Relaxed point defects in Li2Sr2HfSe5 (C2/m)

Each is one defect in a periodic cell, named by the atoms that it adds and removes. Nearby atoms may have rearranged, and its site needn't be the most stable one. Unless it was free, the lattice is the bulk crystal's, which may come from another functional.

One interstitial H atom (HHf5Li10Se25Sr10, charge +1), loosely relaxed in r2SCAN:
51
Lattice="-5.1816 0 8.7841 -6.8762 10.1446 0.0003 -6.8762 -10.1446 0.0003" pbc="T T T"
Hf -6.881 -6.081 0.003
Hf -6.88 -2.03 0.002
Hf -6.881 2.016 0
Hf -6.881 6.099 0.001
Hf -6.88 10.126 0.003
Se -8.643 -4.055 0.554
Se -1.77 -2.034 0.557
Se -8.629 -0.005 0.59
Se -1.766 2.022 0.573
Se -8.604 4.056 0.633
Sr -10.641 -6.059 2.113
Sr -3.734 -0.024 2.235
Sr -10.565 -2.055 2.358
Sr -10.553 2.017 2.358
Sr -10.56 6.104 2.38
Se -6.02 -6.093 2.491
Se -6.051 -2.039 2.504
Se -12.903 -0.008 2.495
Se -6.011 2.026 2.492
Se -6.041 6.093 2.499
Li -7.372 -8.119 2.93
Li -7.415 -4.093 2.982
Li -7.403 -0.003 3.024
Li -7.423 8.135 2.997
Li -7.384 4.053 3.057
Se -9.475 -8.044 4.396
H -9.479 -6.466 4.395
Se -9.473 -4.259 4.394
Se -9.471 -0.05 4.393
Se -9.47 4.063 4.393
Se -9.471 8.252 4.394
Li -11.558 4.053 5.726
Li -11.528 -4.094 5.81
Li -11.541 -0.005 5.76
Li -11.52 8.136 5.789
Li -11.57 -8.121 5.867
Se -12.923 -6.094 6.299
Se -12.893 -2.041 6.285
Se -6.041 -0.007 6.294
Se -12.933 2.026 6.291
Se -12.902 6.093 6.286
Sr -8.378 -2.054 6.429
Sr -8.389 2.018 6.43
Sr -8.383 6.104 6.408
Sr -15.209 -0.023 6.551
Sr -8.302 -6.058 6.673
Se -10.299 -4.057 8.236
Se -17.174 -2.034 8.23
Se -10.314 -0.007 8.195
Se -17.176 2.021 8.218
Se -10.339 4.055 8.151

One interstitial H atom (HHf5Li10Se25Sr10, charge -1), relaxed in r2SCAN:
51
Lattice="-5.1816 0 8.7841 -6.8762 10.1446 0.0003 -6.8762 -10.1446 0.0003" pbc="T T T"
Hf -6.871 -6.1 0.02
Hf -6.872 -2.018 0.02
Hf -0.057 -0.02 0.055
Hf -6.933 2.047 0.056
Se -8.65 -4.059 0.604
Se -1.724 -2.035 0.584
Se -8.652 -0.054 0.603
Se -1.776 2.079 0.601
Se -8.602 4.064 0.586
Sr -10.541 6.086 2.347
Sr -10.546 -6.106 2.36
Sr -10.546 -2.013 2.36
Sr -3.683 -0.008 2.354
Sr -10.559 2.033 2.354
Se -6.026 -6.077 2.535
Se -6.027 -2.041 2.534
Se -5.966 6.086 2.484
Se -12.928 0.024 2.562
Se -6.052 2.002 2.564
Li -7.424 -8.096 3.024
Li -7.423 -4.059 2.988
Li -7.424 -0.022 3.026
Li -7.397 4.069 2.999
Li -7.398 8.103 2.998
Se -9.481 -8.103 4.418
Se -9.446 -4.059 4.428
Se -9.482 -0.015 4.419
Se -9.452 4.062 4.405
Se -9.454 8.11 4.404
Li -11.521 -8.092 5.844
Li -11.51 -4.059 5.824
Li -11.521 -0.027 5.844
Li -11.495 3.988 5.811
Li -11.495 8.184 5.812
Se -12.923 -6.066 6.31
Se -12.924 -2.051 6.311
Se -6.049 0.025 6.307
Se -12.924 2.002 6.306
Se -12.777 6.086 6.3
Sr -15.234 0.017 6.434
Sr -8.357 2.01 6.433
Sr -8.336 -6.076 6.477
Sr -8.336 -2.04 6.476
Sr -8.433 6.087 6.524
Se -10.286 -4.059 8.237
Se -17.125 -1.694 8.239
Se -10.295 -0.081 8.241
Se -17.173 2.106 8.242
Se -10.244 3.722 8.237
H -10.063 6.086 8.256
Hf -11.795 6.084 8.73

One interstitial H atom (HHf5Li10Se25Sr10, atomic moments summing to 0.7 μB), loosely relaxed in r2SCAN:
51
Lattice="-5.1816 0 8.7841 -6.8762 10.1446 0.0003 -6.8762 -10.1446 0.0003" pbc="T T T"
Hf -6.86 -6.097 0.022
Hf -6.861 -2.022 0.022
Hf -13.748 -0.006 0.031
Hf -6.868 2.032 0.029
Hf -6.97 6.078 0.058
Se -8.63 -4.059 0.569
Se -1.777 -2.011 0.595
Se -8.624 -0.009 0.58
Se -1.746 2.034 0.581
Se -8.656 4.033 0.596
Sr -10.535 -6.091 2.383
Sr -10.532 -2.028 2.387
Sr -3.683 0.002 2.373
Sr -10.558 2.023 2.374
Sr -10.569 6.085 2.383
Se -6.031 -6.091 2.527
Se -6.033 -2.028 2.527
Se -12.9 -0.009 2.527
Se -6.026 2.034 2.528
Se -6.011 6.086 2.509
Li -7.404 -8.123 3.016
Li -7.411 -4.06 2.998
Li -7.405 0.004 3.015
Li -7.397 4.063 3.024
Li -7.397 8.109 3.024
Se -9.45 -8.12 4.417
Se -9.441 -4.06 4.419
Se -9.449 0.003 4.418
Se -9.449 4.056 4.413
Se -9.449 8.115 4.414
Li -11.489 -8.129 5.829
Li -11.479 -4.06 5.833
Li -11.489 0.01 5.828
Li -11.502 4.049 5.796
Li -11.502 8.121 5.795
Se -12.863 -6.094 6.296
Se -12.863 -2.026 6.296
Se -6.005 -0.012 6.313
Se -12.882 2.037 6.312
Se -12.869 6.086 6.317
Sr -15.212 0.007 6.446
Sr -8.339 2.022 6.449
Sr -8.314 6.084 6.424
Sr -8.364 -6.087 6.464
Sr -8.364 -2.031 6.464
H -10.303 6.12 8.21
Se -10.281 -4.06 8.255
Se -17.107 -1.935 8.26
Se -10.283 -0.012 8.25
Se -17.159 2.035 8.25
Se -10.239 3.962 8.257
